Relaxed point defects in CaSrSeTe (P63mc)

Each is one defect in a periodic cell, named by the atoms that it adds and removes. Nearby atoms may have rearranged, and its site needn't be the most stable one. Unless it was free, the lattice is the bulk crystal's, which may come from another functional.

Se in place of one Sr atom (Ca14Se15Sr13Te14, charge -1, atomic moments summing to 0.6 μB), relaxed in r2SCAN+rVV10:
56
Lattice="-8.8364 -7.6526 0 -11.0456 3.8263 0 0 0 -14.8058" pbc="T T T"
Ca -13.307 -5.054 -14.775
Ca -2.201 -1.288 -14.775
Ca -15.44 -1.223 -14.763
Ca -8.84 2.537 -14.795
Se -8.833 -7.638 -13.167
Se -15.475 -3.803 -13.159
Se -11.05 -3.812 -13.171
Se -6.609 -3.801 -13.163
Se -4.431 0.033 -13.172
Se -13.244 0.017 -13.148
Se -8.836 0.025 -13.148
Sr -11.038 -6.351 -11.386
Sr -17.68 -2.53 -11.379
Sr -13.245 -2.546 -11.384
Sr -8.818 -2.539 -11.387
Sr -4.418 -2.5 -11.369
Sr -11.035 1.301 -11.367
Sr -6.643 1.295 -11.362
Te -13.274 -5.093 -9.306
Te -8.831 -5.069 -9.317
Te -11.028 -1.307 -9.33
Te -15.429 -1.232 -9.337
Te -6.639 -1.246 -9.284
Te -2.188 -1.238 -9.287
Te -8.842 2.583 -9.266
Ca -11.06 -6.262 -7.379
Ca -13.269 -2.534 -7.395
Ca -4.393 -2.504 -7.387
Ca -17.597 -2.413 -7.413
Ca -11.044 1.117 -7.438
Ca -6.636 1.296 -7.367
Ca -8.823 -2.606 -7.321
Se -10.97 3.759 -6.162
Se -15.484 -3.805 -5.754
Se -11.138 -3.753 -5.849
Se -6.524 -3.757 -5.845
Se -13.238 0.005 -5.752
Se -8.835 0.001 -5.754
Se -4.393 0.036 -5.753
Sr -13.185 -5.067 -3.983
Sr -11.007 -1.359 -3.958
Sr -6.657 -1.334 -3.967
Sr -2.185 -1.27 -3.955
Sr -15.531 -1.241 -3.983
Sr -8.92 2.613 -3.97
Se -9.021 -6.63 -3.938
Te -13.29 -2.527 -1.869
Te -8.833 -2.549 -1.853
Te -4.412 -2.538 -1.87
Te -11.051 1.25 -1.864
Te -6.62 1.303 -1.917
Te -11.082 -6.376 -1.777
Te -17.633 -2.558 -1.81
Ca -8.823 -5.048 -0.056
Ca -11.015 -1.284 -0.003
Ca -6.656 -1.248 -0.016

Se in place of one Sr atom (Ca14Se15Sr13Te14, charge -3, atomic moments summing to 0.6 μB), relaxed in r2SCAN+rVV10:
56
Lattice="-8.8364 -7.6526 0 -11.0456 3.8263 0 0 0 -14.8058" pbc="T T T"
Ca -13.235 -5.116 -14.775
Ca -15.475 -1.293 -14.789
Ca -10.999 -1.279 -14.773
Ca -6.625 -1.28 -14.799
Ca -2.206 -1.255 -14.765
Ca -8.799 2.57 -14.801
Se -6.615 -3.828 -13.156
Se -11.036 3.82 -13.152
Se -15.448 -3.845 -13.132
Se -11.037 -3.817 -13.143
Se -13.248 0.002 -13.142
Se -8.809 0.019 -13.134
Se -4.441 0.001 -13.12
Sr -11.047 -6.362 -11.367
Sr -17.69 -2.572 -11.367
Sr -13.268 -2.553 -11.359
Sr -8.811 -2.555 -11.353
Sr -4.424 -2.525 -11.353
Sr -11.018 1.268 -11.351
Sr -6.629 1.271 -11.311
Te -13.252 -5.104 -9.267
Te -8.838 -5.11 -9.342
Te -11.038 -1.36 -9.332
Te -15.575 -1.226 -9.345
Te -2.146 -1.243 -9.311
Te -8.826 2.572 -9.261
Te -6.651 -1.283 -9.245
Ca -13.505 -2.418 -7.468
Ca -4.292 -2.444 -7.404
Ca -10.993 1.053 -7.425
Ca -6.63 1.28 -7.345
Ca -10.932 -6.296 -7.237
Ca -8.834 -2.841 -7.103
Ca -17.923 -2.452 -7.118
Se -6.251 -3.689 -5.853
Se -11.507 -3.431 -5.906
Se -10.926 3.333 -5.868
Se -15.521 -3.83 -5.738
Se -8.76 -0.113 -5.727
Se -13.253 0.058 -5.734
Se -4.388 0.068 -5.742
Se -9.334 -5.135 -5.235
Sr -13.097 -5.065 -3.965
Sr -6.593 -1.373 -3.95
Sr -15.466 -1.275 -3.956
Sr -2.107 -1.148 -3.974
Sr -11.01 -1.271 -3.931
Sr -8.818 2.531 -3.942
Te -6.575 1.266 -1.88
Te -11.077 -6.399 -1.764
Te -17.625 -2.578 -1.848
Te -4.359 -2.556 -1.847
Te -13.232 -2.539 -1.824
Te -8.817 -2.507 -1.822
Te -11.042 1.285 -1.825
Ca -8.813 -5.103 -0.143

Se in place of one Ca atom (Ca13Se15Sr14Te14, charge -2), loosely relaxed in r2SCAN+rVV10:
56
Lattice="-8.8364 -7.6526 0 -11.0456 3.8263 0 0 0 -14.8058" pbc="T T T"
Ca -13.224 -5.142 -14.752
Ca -10.951 -1.499 -14.769
Ca -6.699 -1.499 -14.785
Ca -2.186 -1.284 -14.772
Ca -8.889 2.524 -14.792
Ca -15.492 -1.318 -14.75
Se -15.497 -3.894 -13.159
Se -13.224 -0.06 -13.175
Se -8.818 -0.061 -13.173
Se -4.427 -0.062 -13.16
Se -11.054 3.643 -13.094
Se -11.295 -3.852 -12.946
Se -6.379 -3.869 -12.938
Sr -8.839 -2.686 -11.501
Sr -11.011 -6.423 -11.435
Sr -17.722 -2.609 -11.429
Sr -11.031 1.171 -11.374
Sr -6.618 1.218 -11.4
Sr -4.322 -2.553 -11.323
Sr -13.36 -2.549 -11.319
Te -13.25 -5.161 -9.271
Te -8.826 -5.128 -9.281
Te -6.67 -1.314 -9.288
Te -8.825 2.522 -9.275
Te -15.517 -1.31 -9.218
Te -11.033 -1.33 -9.241
Te -2.169 -1.284 -9.24
Ca -10.981 -6.354 -7.373
Ca -13.273 -2.612 -7.405
Ca -8.841 -2.598 -7.35
Ca -4.461 -2.561 -7.423
Ca -11.029 1.289 -7.386
Ca -6.63 1.26 -7.418
Ca -17.707 -2.57 -7.34
Se -4.345 0.032 -5.86
Se -15.46 -3.872 -5.775
Se -13.358 0.034 -5.839
Se -8.822 -7.638 -5.715
Se -11.045 -3.841 -5.73
Se -6.649 -3.844 -5.716
Se -8.833 -0.026 -5.75
Sr -11.289 -1.21 -4.13
Sr -6.391 -1.202 -4.101
Sr -15.499 -1.332 -3.962
Sr -2.197 -1.246 -3.964
Sr -13.244 -5.122 -3.946
Sr -8.832 2.518 -3.933
Sr -8.83 -4.987 -3.537
Te -8.859 -1.919 -2.361
Te -11.145 -6.449 -1.893
Te -17.566 -2.653 -1.893
Te -13.212 -2.572 -1.883
Te -4.438 -2.616 -1.898
Te -11.113 1.259 -1.895
Te -6.585 1.251 -1.855
Se -8.772 -3.567 -0.485

Se in place of one Ca atom (Ca13Se15Sr14Te14, charge -4), loosely relaxed in r2SCAN+rVV10:
56
Lattice="-8.8364 -7.6526 0 -11.0456 3.8263 0 0 0 -14.8058" pbc="T T T"
Ca -15.436 -1.27 -14.773
Ca -11.031 -1.199 -14.787
Ca -8.809 2.562 -14.764
Se -10.02 -5.778 -14.675
Se -15.396 -3.803 -13.177
Se -8.725 -0.025 -13.182
Se -13.251 0.102 -13.2
Se -4.412 0.056 -13.159
Se -6.432 -3.747 -13.112
Se -11.242 -3.324 -12.903
Se -10.766 3.393 -12.87
Sr -10.808 -6.229 -11.763
Sr -8.761 -2.578 -11.486
Sr -17.657 -2.522 -11.48
Sr -4.331 -2.445 -11.404
Sr -6.584 1.33 -11.432
Sr -13.398 -2.416 -11.298
Sr -10.993 1.038 -11.299
Te -13.191 -5.106 -9.357
Te -8.822 -5.085 -9.33
Te -6.643 -1.253 -9.334
Te -2.134 -1.23 -9.315
Te -8.799 2.583 -9.28
Te -10.987 -1.349 -9.176
Te -15.526 -1.23 -9.246
Ca -4.43 -2.52 -7.453
Ca -6.616 1.279 -7.481
Ca -11.009 -6.352 -7.413
Ca -13.235 -2.605 -7.42
Ca -17.757 -2.493 -7.362
Ca -10.997 1.296 -7.41
Ca -8.788 -2.603 -7.324
Se -4.45 0.007 -5.971
Se -15.545 -3.795 -5.886
Se -13.241 -0.092 -5.863
Se -6.57 -3.769 -5.788
Se -8.781 0.014 -5.796
Se -0.015 -0.007 -5.758
Se -11.046 -3.849 -5.74
Sr -2.223 -1.443 -4.166
Sr -13.419 -5.011 -4.145
Sr -15.505 -1.285 -4.01
Sr -10.98 -1.288 -4.006
Sr -8.849 2.57 -3.979
Sr -6.515 -1.225 -3.947
Sr -9.222 -5.31 -2.709
Te -3.072 0.776 -2.381
Te -4.382 -2.685 -1.904
Te -17.476 -2.642 -1.901
Te -13.178 -2.546 -1.948
Te -8.789 -2.308 -1.915
Te -11.086 1.347 -1.946
Te -6.706 1.333 -1.872
Ca -12.835 -5.071 -0.032
Ca -6.538 -1.296 -0.004
Ca -2.003 -0.91 -0.008

Se in place of one Ca atom (Ca13Se15Sr14Te14, charge +1, atomic moments summing to 0.6 μB), relaxed in r2SCAN+rVV10:
56
Lattice="-8.8364 -7.6526 0 -11.0456 3.8263 0 0 0 -14.8058" pbc="T T T"
Ca -13.304 -5.013 -14.667
Ca -11.132 -1.298 -14.672
Ca -6.542 -1.272 -14.68
Ca -2.151 -1.343 -14.666
Ca -15.447 -1.189 -14.675
Ca -8.873 2.463 -14.662
Se -4.386 0.036 -13.154
Se -15.513 -3.812 -13.149
Se -11.164 -3.766 -13.131
Se -6.523 -3.755 -13.137
Se -13.258 -0.002 -13.103
Se -8.821 -0.047 -13.149
Se -11.039 3.691 -13.132
Sr -10.984 -6.345 -11.432
Sr -8.839 -2.62 -11.43
Sr -17.736 -2.512 -11.431
Sr -13.296 -2.554 -11.315
Sr -4.408 -2.512 -11.32
Sr -11.021 1.243 -11.316
Sr -6.626 1.276 -11.342
Te -13.247 -5.12 -9.264
Te -8.839 -5.1 -9.261
Te -15.495 -1.26 -9.26
Te -11.044 -1.304 -9.258
Te -6.647 -1.267 -9.262
Te -2.186 -1.257 -9.262
Te -8.82 2.57 -9.266
Ca -11.049 -6.381 -7.419
Ca -13.283 -2.553 -7.419
Ca -17.67 -2.548 -7.419
Ca -8.837 -2.539 -7.421
Ca -4.413 -2.52 -7.416
Ca -11.024 1.266 -7.418
Ca -6.628 1.279 -7.399
Se -11.059 -3.826 -5.757
Se -6.626 -3.805 -5.751
Se -13.258 0.006 -5.783
Se -15.495 -3.804 -5.734
Se -8.837 -0.03 -5.736
Se -4.386 0.021 -5.728
Se -11.03 3.822 -5.745
Sr -8.836 -5.086 -4.128
Sr -13.298 -5.046 -4.015
Sr -11.109 -1.282 -4.018
Sr -6.569 -1.251 -4.001
Sr -2.166 -1.318 -4.012
Sr -15.448 -1.212 -4.017
Sr -8.844 2.485 -4.008
Te -13.328 -2.539 -1.881
Te -4.38 -2.498 -1.878
Te -11.004 1.226 -1.875
Te -6.597 1.284 -1.863
Te -11.085 -6.395 -1.801
Te -17.644 -2.588 -1.804
Te -8.858 -2.458 -1.812
Se -8.841 -5.123 -1.025

Se in place of one Ca atom (Ca13Se15Sr14Te14, charge -1, atomic moments summing to 0.6 μB), relaxed in r2SCAN+rVV10:
56
Lattice="-8.8364 -7.6526 0 -11.0456 3.8263 0 0 0 -14.8058" pbc="T T T"
Ca -13.236 -5.143 -14.798
Ca -15.472 -1.329 -14.8
Ca -2.171 -1.258 -14.791
Ca -8.896 2.58 -14.797
Ca -11.011 -1.348 -14.732
Ca -6.639 -1.332 -14.738
Se -15.485 -3.865 -13.176
Se -13.252 -0.027 -13.175
Se -8.825 0.01 -13.165
Se -4.418 -0.027 -13.164
Se -11.059 3.679 -13.108
Se -11.269 -3.813 -13.03
Se -6.398 -3.849 -12.995
Sr -8.848 -2.612 -11.471
Sr -11 -6.4 -11.44
Sr -17.732 -2.618 -11.427
Sr -11.043 1.215 -11.367
Sr -6.62 1.26 -11.39
Sr -13.354 -2.533 -11.335
Sr -4.327 -2.52 -11.32
Te -13.248 -5.142 -9.294
Te -8.831 -5.117 -9.299
Te -15.514 -1.29 -9.258
Te -11.045 -1.323 -9.266
Te -6.656 -1.298 -9.302
Te -8.828 2.522 -9.272
Te -2.177 -1.277 -9.247
Ca -11.02 -6.371 -7.402
Ca -17.691 -2.576 -7.381
Ca -13.275 -2.602 -7.409
Ca -8.838 -2.592 -7.387
Ca -4.449 -2.565 -7.411
Ca -11.033 1.254 -7.394
Ca -6.627 1.255 -7.411
Se -15.461 -3.868 -5.779
Se -11.046 -3.851 -5.761
Se -6.644 -3.849 -5.753
Se -13.315 0 -5.81
Se -4.388 -0.002 -5.821
Se -11.043 3.795 -5.761
Se -8.833 -0.053 -5.736
Sr -11.2 -1.244 -4.075
Sr -13.245 -5.133 -3.952
Sr -15.494 -1.326 -3.961
Sr -2.218 -1.273 -3.952
Sr -6.489 -1.245 -4.046
Sr -8.837 -5.193 -3.863
Sr -8.826 2.524 -3.943
Te -8.869 -2.358 -2.183
Te -11.079 -6.408 -1.903
Te -17.63 -2.594 -1.909
Te -13.211 -2.573 -1.881
Te -4.449 -2.592 -1.873
Te -11.072 1.218 -1.896
Te -6.634 1.224 -1.864
Se -8.67 -3.627 -0.004

Se in place of one Ca atom (Ca13Se15Sr14Te14, charge -3, atomic moments summing to 0.5 μB), loosely relaxed in r2SCAN+rVV10:
56
Lattice="-8.8364 -7.6526 0 -11.0456 3.8263 0 0 0 -14.8058" pbc="T T T"
Ca -15.458 -1.26 -14.776
Ca -6.576 -1.314 -14.801
Ca -11.012 -1.244 -14.775
Ca -2.042 -1.011 -14.803
Ca -8.813 2.583 -14.764
Se -15.396 -3.805 -13.174
Se -8.75 -0.006 -13.171
Se -4.406 0.041 -13.166
Se -13.231 0.08 -13.188
Se -6.46 -3.751 -13.1
Se -11.178 -3.464 -12.928
Se -10.821 3.522 -12.907
Sr -10.865 -6.268 -11.677
Sr -8.766 -2.563 -11.449
Sr -17.641 -2.51 -11.444
Sr -4.338 -2.474 -11.39
Sr -6.584 1.32 -11.416
Sr -13.339 -2.438 -11.317
Sr -10.993 1.125 -11.308
Te -13.189 -5.113 -9.331
Te -8.828 -5.083 -9.311
Te -6.626 -1.255 -9.305
Te -2.156 -1.226 -9.287
Te -8.793 2.586 -9.27
Te -10.994 -1.319 -9.196
Te -15.49 -1.235 -9.235
Ca -11.011 -6.356 -7.391
Ca -13.226 -2.594 -7.416
Ca -17.74 -2.494 -7.365
Ca -4.439 -2.531 -7.411
Ca -10.999 1.302 -7.402
Ca -6.612 1.278 -7.445
Ca -8.799 -2.585 -7.334
Se -15.531 -3.788 -5.868
Se -4.441 0.001 -5.887
Se -13.238 -0.086 -5.846
Se -8.8 0.021 -5.783
Se -8.844 -7.631 -5.724
Se -11.027 -3.852 -5.716
Se -6.635 -3.811 -5.729
Sr -13.425 -5.001 -4.11
Sr -2.214 -1.457 -4.126
Sr -15.495 -1.283 -3.979
Sr -10.988 -1.276 -3.973
Sr -8.832 2.567 -3.955
Sr -6.57 -1.243 -3.939
Sr -9.071 -5.233 -3.304
Te -2.889 0.892 -2.34
Te -17.532 -2.613 -1.898
Te -4.38 -2.631 -1.889
Te -13.192 -2.538 -1.921
Te -8.802 -2.386 -1.907
Te -11.062 1.328 -1.913
Te -6.663 1.317 -1.857
Se -10.105 -5.835 -0.218
Ca -12.943 -5.063 -0.012

Te in place of one Sr atom (Ca14Se14Sr13Te15, charge -2), relaxed in r2SCAN+rVV10:
56
Lattice="-8.8364 -7.6526 0 -11.0456 3.8263 0 0 0 -14.8058" pbc="T T T"
Ca -13.34 -5.037 -14.757
Ca -11.017 -1.274 -14.799
Ca -8.82 2.563 -14.797
Ca -15.435 -1.277 -14.741
Ca -2.21 -1.304 -14.741
Se -11.039 -3.804 -13.152
Se -4.434 0.035 -13.155
Se -8.834 -7.644 -13.14
Se -15.457 -3.823 -13.103
Se -6.612 -3.791 -13.147
Se -13.24 0.003 -13.131
Se -8.831 0.036 -13.142
Sr -11.035 -6.346 -11.357
Sr -13.229 -2.572 -11.369
Sr -17.682 -2.529 -11.382
Sr -8.813 -2.539 -11.387
Sr -4.422 -2.498 -11.377
Sr -11.031 1.301 -11.365
Sr -6.614 1.282 -11.343
Te -15.424 -1.223 -9.365
Te -13.238 -5.115 -9.259
Te -8.821 -5.066 -9.297
Te -11.023 -1.311 -9.347
Te -6.642 -1.25 -9.28
Te -2.204 -1.248 -9.296
Te -8.805 2.567 -9.317
Ca -11.051 1.107 -7.46
Ca -13.305 -2.521 -7.408
Ca -4.41 -2.508 -7.392
Ca -17.547 -2.415 -7.423
Ca -8.823 -2.585 -7.312
Ca -6.642 1.306 -7.345
Ca -10.963 -6.307 -7.22
Se -10.789 3.666 -6.32
Se -11.175 -3.624 -5.904
Se -6.521 -3.761 -5.837
Se -13.275 -0.006 -5.767
Se -4.464 -0.003 -5.764
Se -15.45 -3.812 -5.733
Se -8.842 0.024 -5.747
Te -9.488 -6.455 -4.127
Sr -13.067 -5.112 -3.985
Sr -11.012 -1.313 -3.964
Sr -6.693 -1.325 -3.966
Sr -8.995 2.735 -3.971
Sr -2.323 -1.381 -3.929
Sr -15.561 -1.281 -3.944
Te -13.25 -2.527 -1.875
Te -11.075 1.284 -1.856
Te -6.632 1.317 -1.939
Te -4.467 -2.559 -1.814
Te -8.847 -2.529 -1.841
Te -17.561 -2.55 -1.713
Te -11.142 -6.366 -1.616
Ca -8.785 -5.063 -0.072
Ca -6.674 -1.22 -0.006

Te in place of one Sr atom (Ca14Se14Sr13Te15, charge -4), relaxed in r2SCAN+rVV10:
56
Lattice="-8.8364 -7.6526 0 -11.0456 3.8263 0 0 0 -14.8058" pbc="T T T"
Ca -13.265 -5.116 -14.786
Ca -15.465 -1.296 -14.77
Ca -11.02 -1.277 -14.766
Ca -2.203 -1.28 -14.765
Ca -6.608 -1.25 -14.783
Ca -8.804 2.532 -14.802
Se -6.614 -3.828 -13.151
Se -13.252 -0.001 -13.152
Se -11.046 3.814 -13.153
Se -15.46 -3.855 -13.13
Se -11.05 -3.817 -13.145
Se -8.809 0.018 -13.126
Se -4.442 0.014 -13.123
Sr -11.054 -6.339 -11.351
Sr -17.707 -2.578 -11.354
Sr -13.289 -2.563 -11.367
Sr -4.42 -2.502 -11.373
Sr -11.01 1.264 -11.365
Sr -8.803 -2.561 -11.348
Sr -6.635 1.276 -11.308
Te -11.055 -1.378 -9.394
Te -15.597 -1.18 -9.415
Te -2.102 -1.215 -9.372
Te -13.266 -5.104 -9.285
Te -8.842 -5.104 -9.311
Te -6.638 -1.269 -9.264
Te -8.834 2.563 -9.265
Ca -13.639 -2.389 -7.491
Ca -4.17 -2.35 -7.461
Ca -11.01 0.961 -7.462
Ca -6.629 1.286 -7.35
Ca -10.839 -6.189 -7.074
Ca -8.828 -2.839 -7.071
Ca -17.984 -2.414 -6.995
Se -11.613 -3.468 -6.109
Se -6.101 -3.586 -6.007
Se -11.037 3.241 -5.983
Se -15.578 -3.835 -5.728
Se -8.769 -0.101 -5.734
Se -13.249 0.018 -5.718
Se -4.377 0.09 -5.74
Te -8.953 -5.04 -4.802
Sr -13.043 -5.055 -3.994
Sr -10.946 -1.461 -4.001
Sr -6.642 -1.435 -3.974
Sr -15.543 -1.268 -3.977
Sr -2.118 -1.166 -3.978
Sr -8.916 2.585 -3.972
Te -11.054 1.237 -1.856
Te -6.595 1.268 -1.927
Te -17.586 -2.609 -1.754
Te -4.381 -2.565 -1.845
Te -13.237 -2.54 -1.848
Te -11.115 -6.432 -1.705
Te -8.806 -2.467 -1.705
Ca -8.818 -5.114 -0.135

Te in place of one Sr atom (Ca14Se14Sr13Te15, charge -1, atomic moments summing to 0.6 μB), relaxed in r2SCAN+rVV10:
56
Lattice="-8.8364 -7.6526 0 -11.0456 3.8263 0 0 0 -14.8058" pbc="T T T"
Ca -11.019 -1.285 -14.802
Ca -8.846 2.532 -14.786
Ca -13.353 -5.019 -14.742
Ca -2.205 -1.318 -14.747
Ca -15.438 -1.223 -14.749
Se -8.837 -7.642 -13.162
Se -11.054 -3.807 -13.159
Se -6.614 -3.797 -13.158
Se -4.438 0.033 -13.175
Se -15.488 -3.8 -13.139
Se -13.246 0.008 -13.139
Se -8.839 0.024 -13.149
Sr -11.047 -6.356 -11.381
Sr -13.249 -2.55 -11.37
Sr -17.687 -2.529 -11.375
Sr -8.822 -2.533 -11.38
Sr -4.426 -2.5 -11.365
Sr -11.036 1.296 -11.362
Sr -6.637 1.284 -11.358
Te -13.269 -5.1 -9.295
Te -8.833 -5.07 -9.313
Te -11.031 -1.309 -9.326
Te -15.441 -1.234 -9.336
Te -6.642 -1.25 -9.278
Te -2.199 -1.246 -9.298
Te -8.824 2.57 -9.292
Ca -11.034 -6.285 -7.359
Ca -13.283 -2.532 -7.401
Ca -4.4 -2.508 -7.39
Ca -17.603 -2.435 -7.415
Ca -11.044 1.133 -7.45
Ca -6.634 1.293 -7.365
Ca -8.827 -2.602 -7.319
Se -10.932 3.725 -6.201
Se -11.157 -3.733 -5.863
Se -15.481 -3.812 -5.752
Se -6.529 -3.766 -5.843
Se -13.248 0.002 -5.759
Se -8.836 0.003 -5.754
Se -4.396 0.029 -5.743
Sr -13.186 -5.067 -3.984
Sr -11.012 -1.349 -3.969
Sr -6.668 -1.335 -3.973
Sr -2.21 -1.307 -3.963
Sr -15.531 -1.249 -3.988
Sr -8.923 2.613 -3.983
Te -9.151 -6.378 -3.847
Te -13.287 -2.52 -1.87
Te -4.421 -2.539 -1.863
Te -11.059 1.263 -1.867
Te -6.63 1.302 -1.915
Te -17.601 -2.56 -1.777
Te -8.841 -2.553 -1.85
Te -11.158 -6.369 -1.672
Ca -8.816 -5.043 -0.023
Ca -6.663 -1.245 -0.01

Te in place of one Ca atom (Ca13Se14Sr14Te15, charge -2), relaxed in r2SCAN+rVV10:
56
Lattice="-8.8364 -7.6526 0 -11.0456 3.8263 0 0 0 -14.8058" pbc="T T T"
Ca -13.177 -5.047 -14.793
Ca -11.035 -1.283 -14.801
Ca -6.67 -1.308 -14.803
Ca -8.961 2.697 -14.787
Te -9.495 -6.57 -14.608
Se -15.451 -3.786 -13.192
Se -13.275 0.033 -13.172
Se -8.834 -0.003 -13.186
Se -4.471 0.034 -13.185
Se -6.477 -3.736 -13.108
Se -11.218 -3.611 -13.071
Se -10.653 3.569 -12.524
Sr -10.938 -6.332 -11.564
Sr -8.821 -2.602 -11.491
Sr -4.376 -2.459 -11.366
Sr -6.66 1.318 -11.424
Sr -13.317 -2.506 -11.342
Sr -17.501 -2.377 -11.315
Sr -11.043 1.04 -11.263
Te -13.233 -5.12 -9.325
Te -8.822 -5.072 -9.294
Te -6.65 -1.25 -9.309
Te -2.176 -1.23 -9.272
Te -8.812 2.572 -9.251
Te -11.01 -1.354 -9.209
Te -15.407 -1.196 -9.191
Ca -11.028 -6.339 -7.412
Ca -13.223 -2.579 -7.393
Ca -8.807 -2.556 -7.378
Ca -17.696 -2.52 -7.386
Ca -4.424 -2.476 -7.395
Ca -11.022 1.301 -7.393
Ca -6.627 1.288 -7.429
Se -8.836 -7.622 -5.774
Se -15.488 -3.801 -5.846
Se -11.038 -3.82 -5.763
Se -6.629 -3.791 -5.769
Se -13.228 0.011 -5.809
Se -8.831 0.024 -5.792
Se -4.439 0.038 -5.793
Sr -13.375 -5.017 -4.038
Sr -15.434 -1.258 -4.04
Sr -11.019 -1.268 -3.969
Sr -2.223 -1.289 -4.044
Sr -6.667 -1.225 -3.955
Sr -8.842 2.561 -3.973
Sr -8.808 -5.077 -3.833
Te -11.265 -6.354 -2.163
Te -17.509 -2.569 -2.043
Te -4.466 -2.563 -1.96
Te -13.248 -2.503 -1.91
Te -8.851 -2.504 -1.908
Te -11.095 1.304 -1.912
Te -6.656 1.314 -1.85
Ca -2.353 -1.351 -0.054
Ca -15.528 -1.258 -0.01

Te in place of one Ca atom (Ca13Se14Sr14Te15, charge -4), loosely relaxed in r2SCAN+rVV10:
56
Lattice="-8.8364 -7.6526 0 -11.0456 3.8263 0 0 0 -14.8058" pbc="T T T"
Ca -15.434 -1.255 -14.786
Ca -11.035 -1.234 -14.778
Ca -1.975 -0.933 -14.799
Ca -8.833 2.557 -14.764
Te -9.717 -5.614 -14.673
Se -15.44 -3.806 -13.181
Se -8.729 -0.063 -13.183
Se -13.271 0.092 -13.194
Se -4.396 0.075 -13.164
Se -6.371 -3.717 -13.108
Se -11.338 -3.304 -12.832
Se -10.805 3.293 -12.818
Sr -10.844 -6.248 -11.692
Sr -8.775 -2.648 -11.527
Sr -17.73 -2.517 -11.525
Sr -4.32 -2.425 -11.389
Sr -6.606 1.318 -11.434
Sr -13.492 -2.413 -11.264
Sr -11.014 0.943 -11.272
Te -13.216 -5.118 -9.33
Te -8.838 -5.101 -9.306
Te -6.669 -1.272 -9.33
Te -2.148 -1.249 -9.273
Te -8.819 2.569 -9.281
Te -15.585 -1.218 -9.215
Te -11.013 -1.393 -9.137
Ca -6.635 1.271 -7.467
Ca -11.025 -6.367 -7.396
Ca -13.264 -2.61 -7.4
Ca -17.767 -2.525 -7.357
Ca -4.459 -2.521 -7.42
Ca -11.004 1.281 -7.398
Ca -8.804 -2.611 -7.322
Se -15.542 -3.807 -5.87
Se -13.257 -0.083 -5.853
Se -4.463 0.001 -5.936
Se -8.795 0.011 -5.793
Se -11.04 -3.864 -5.72
Se -6.636 -3.813 -5.727
Se -0.013 0.001 -5.733
Sr -13.418 -5.03 -4.106
Sr -2.232 -1.433 -4.133
Sr -15.487 -1.281 -3.998
Sr -10.997 -1.278 -3.998
Sr -8.832 2.549 -3.959
Sr -6.536 -1.223 -3.948
Sr -9.077 -5.234 -3.158
Te -2.896 0.878 -2.366
Te -17.457 -2.646 -1.931
Te -4.369 -2.638 -1.911
Te -13.18 -2.535 -1.939
Te -8.785 -2.294 -1.948
Te -11.071 1.325 -1.933
Te -6.65 1.33 -1.846
Ca -12.83 -5.042 -0.014
Ca -6.533 -1.301 -0.007

Te in place of one Ca atom (Ca13Se14Sr14Te15, charge -3, atomic moments summing to 0.5 μB), loosely relaxed in r2SCAN+rVV10:
56
Lattice="-8.8364 -7.6526 0 -11.0456 3.8263 0 0 0 -14.8058" pbc="T T T"
Ca -13.006 -5.048 -14.804
Ca -15.47 -1.26 -14.781
Ca -11.009 -1.28 -14.769
Ca -6.58 -1.327 -14.803
Ca -2.045 -1.034 -14.788
Ca -8.819 2.567 -14.762
Se -15.417 -3.812 -13.173
Se -8.746 -0.029 -13.172
Se -4.413 0.038 -13.168
Se -13.254 0.071 -13.19
Se -6.463 -3.76 -13.097
Se -10.826 3.444 -12.876
Se -11.232 -3.402 -12.818
Sr -10.886 -6.277 -11.65
Sr -17.669 -2.53 -11.45
Sr -8.767 -2.573 -11.43
Sr -4.351 -2.474 -11.387
Sr -6.594 1.308 -11.412
Sr -13.41 -2.426 -11.276
Sr -11.007 1.062 -11.296
Te -13.206 -5.122 -9.32
Te -8.831 -5.1 -9.298
Te -6.633 -1.261 -9.291
Te -2.163 -1.245 -9.28
Te -8.802 2.567 -9.27
Te -11.009 -1.337 -9.163
Te -15.535 -1.232 -9.215
Ca -11.023 -6.372 -7.395
Ca -13.248 -2.603 -7.407
Ca -17.742 -2.528 -7.361
Ca -4.444 -2.534 -7.404
Ca -11.003 1.289 -7.4
Ca -6.619 1.275 -7.437
Ca -8.807 -2.589 -7.332
Se -15.525 -3.805 -5.85
Se -4.439 -0.009 -5.875
Se -13.252 -0.089 -5.84
Se -8.801 0.018 -5.782
Se -8.838 -7.649 -5.737
Se -11.033 -3.853 -5.732
Se -6.659 -3.834 -5.707
Sr -13.403 -5.021 -4.092
Sr -2.204 -1.457 -4.114
Sr -15.487 -1.292 -3.971
Sr -10.997 -1.276 -3.976
Sr -6.564 -1.237 -3.947
Sr -8.828 2.551 -3.943
Sr -8.974 -5.168 -3.492
Te -2.761 0.934 -2.358
Te -8.787 -2.349 -1.953
Te -17.53 -2.622 -1.917
Te -4.376 -2.617 -1.893
Te -13.194 -2.537 -1.919
Te -11.056 1.31 -1.9
Te -6.627 1.312 -1.85
Te -9.944 -5.603 -0.123
